Relaxed structures: MgAgGaSe2S

In MgAgGaSe2S, every Mg atom was replaced by Ca, Co, Zn or Cd. Each began in the structure of MgAgGaSe2S, and the atoms and the lattice relaxed within its symmetry.

CaAgGaSe2S (P1), relaxed in PBEsol:
12
Lattice="6.8187 -2.7057 -0.096 3.7422 1.0046 5.3326 -2.1691 -4.0604 6.1427" pbc="T T T"
Se 3.305 -2.449 3.25
Ca 6.806 -1.936 3.346
Ca 0.438 -3.052 3.756
S 6.576 -3.735 5.428
Ag 4.394 -2.462 5.672
Ag 4.903 -5.999 5.991
Se 3.27 -0.41 6.903
Ga 7.786 -3.428 7.31
S 3.741 -4.298 7.517
Ga 1.529 -4.569 7.871
Se 7.494 -5.286 8.953
Se 4.011 -3.868 11.241

CaAgGaSe2S (P1), relaxed in r2SCAN:
12
Lattice="6.9033 -2.805 -0.156 3.7193 0.9817 5.4133 -2.1762 -4.0258 6.2611" pbc="T T T"
Se 3.349 -2.516 3.233
Ca 6.859 -2.001 3.371
Ca 0.457 -3.041 3.842
S 6.649 -3.819 5.475
Ag 4.402 -2.481 5.737
Ag 4.943 -6.06 6.055
Se 3.236 -0.417 7.06
Ga 7.831 -3.52 7.371
S 3.758 -4.316 7.655
Ga 1.544 -4.586 7.979
Se 7.567 -5.401 9.002
Se 4.039 -3.904 11.413

CoAgGaSe2S (P1), spin-polarized, not the ground state, relaxed in PBEsol:
12
Lattice="6.4896 -1.9313 -0.0373 4.0737 1.9296 5.0586 -2.4137 -3.8568 5.0939" pbc="T T T"
Se 2.828 -1.939 2.874
Co 6.997 -0.087 3.413
Co 0.561 -1.843 3.473
Se 0.129 -3.856 4.541
S 6.635 -1.932 4.514
Ag 4.104 -5.633 5.063
Ag 4.235 -2.086 5.065
Se 3.55 -0.009 6.499
S 3.489 -3.846 6.628
Ga 7.649 -1.932 6.593
Ga 1.221 -3.854 6.708
Se 6.85 -3.851 7.904

CoAgGaSe2S (P1), spin-polarized, not the ground state, relaxed in r2SCAN:
12
Lattice="6.6454 -1.97 -0.0699 4.1456 1.9659 5.1385 -2.4963 -3.9325 5.2075" pbc="T T T"
Se 2.937 -1.981 2.88
Co 7.172 -0.071 3.396
Co 0.584 -1.901 3.484
S 6.779 -1.975 4.642
Se 0.11 -3.931 4.721
Ag 4.187 -5.75 5.159
Ag 4.321 -2.121 5.155
Se 3.512 -0.013 6.588
S 3.452 -3.919 6.722
Ga 7.799 -1.972 6.698
Ga 1.209 -3.93 6.854
Se 7.031 -3.924 7.996

ZnAgGaSe2S (P1), relaxed in PBEsol:
12
Lattice="6.6184 -1.971 -0.0557 4.1397 1.9663 5.1516 -2.4748 -3.9337 5.2064" pbc="T T T"
Se 2.975 -1.983 2.909
Zn 7.127 -0.068 3.427
Zn 0.559 -1.907 3.481
S 6.722 -1.98 4.692
Se 0.09 -3.93 4.76
Ag 4.159 -5.756 5.171
Ag 4.288 -2.115 5.169
Se 3.528 -0.013 6.536
S 3.48 -3.919 6.676
Ga 7.795 -1.973 6.726
Ga 1.244 -3.933 6.867
Se 7.065 -3.926 8.04

ZnAgGaSe2S (P1), relaxed in r2SCAN:
12
Lattice="6.6765 -1.9748 -0.0749 4.1621 1.9718 5.1986 -2.5117 -3.9435 5.2723" pbc="T T T"
Se 2.983 -1.988 2.904
Zn 0.555 -1.914 3.518
Zn 7.18 -0.063 3.452
S 6.8 -1.984 4.732
Se 0.107 -3.938 4.822
Ag 4.189 -5.758 5.202
Ag 4.315 -2.129 5.21
Se 3.518 -0.008 6.626
S 3.462 -3.932 6.777
Ga 7.847 -1.977 6.78
Ga 1.23 -3.942 6.946
Se 7.093 -3.933 8.078

CdAgGaSe2S (P1), relaxed in PBEsol:
12
Lattice="6.7864 -2.0318 -0.0687 4.2339 2.0204 5.2947 -2.5443 -4.0476 5.3638" pbc="T T T"
Se 3.203 -2.044 2.96
Cd 7.341 -0.061 3.514
Cd 0.609 -1.98 3.566
Se -0.024 -4.043 5.045
S 6.796 -2.047 4.967
Ag 4.172 -5.938 5.341
Ag 4.336 -2.163 5.335
Se 3.555 -0.019 6.601
S 3.509 -4.029 6.738
Ga 8.005 -2.037 6.904
Ga 1.287 -4.049 7.049
Se 7.383 -4.045 8.237

CdAgGaSe2S (P1), relaxed in r2SCAN:
12
Lattice="6.8513 -2.0352 -0.0888 4.2595 2.024 5.359 -2.5838 -4.0549 5.4483" pbc="T T T"
Se 3.216 -2.049 2.965
Cd 7.401 -0.059 3.549
Cd 0.604 -1.987 3.614
S 6.88 -2.052 5.034
Se -0.011 -4.05 5.133
Ag 4.2 -5.936 5.383
Ag 4.366 -2.177 5.386
Se 3.549 -0.016 6.712
S 3.494 -4.037 6.861
Ga 8.068 -2.041 6.98
Ga 1.276 -4.056 7.15
Se 7.42 -4.051 8.304

CdAgGaSe2S (P1), held on the lattice of MgAgGaSe2S, relaxed in HSE06:
12
Lattice="6.7949 -2.0208 -0.0625 4.2455 2.0141 5.3109 -2.5444 -4.032 5.3735" pbc="T T T"
Se 3.194 -2.036 2.941
Cd 7.351 -0.055 3.534
Cd 0.609 -1.976 3.575
S 6.845 -2.037 4.997
Se 0.009 -4.026 5.073
Ag 4.187 -5.909 5.332
Ag 4.344 -2.152 5.328
Se 3.551 -0.015 6.647
S 3.496 -4.01 6.792
Ga 8.027 -2.026 6.93
Ga 1.292 -4.031 7.074
Se 7.384 -4.024 8.235

CdAgGaSe2S (P1), held on the lattice of MgAgGaSe2S, relaxed in PBEsol:
12
Lattice="6.7263 -2.0175 -0.0423 4.2155 2.0026 5.2541 -2.5007 -4.0161 5.2982" pbc="T T T"
Se 3.186 -2.034 2.944
Cd 0.613 -1.973 3.518
Cd 7.285 -0.063 3.514
S 6.76 -2.042 4.94
Se -0.011 -4.01 5.002
Ag 4.149 -5.875 5.298
Ag 4.323 -2.159 5.279
Se 3.56 -0.022 6.527
S 3.506 -3.988 6.692
Ga 7.966 -2.027 6.861
Ga 1.297 -4.016 6.988
Se 7.345 -4.012 8.186

CdAgGaSe2S (P1), held on the lattice of MgAgGaSe2S, relaxed in r2SCAN:
12
Lattice="6.7764 -2.0162 -0.0616 4.2335 2.0058 5.3003 -2.5354 -4.0179 5.3623" pbc="T T T"
Se 3.192 -2.037 2.942
Cd 0.604 -1.977 3.549
Cd 7.333 -0.059 3.541
S 6.823 -2.044 4.989
Se 0 -4.009 5.071
Ag 4.17 -5.855 5.321
Ag 4.344 -2.173 5.31
Se 3.55 -0.016 6.604
S 3.485 -3.988 6.791
Ga 8.014 -2.026 6.912
Ga 1.283 -4.017 7.067
Se 7.368 -4.008 8.228
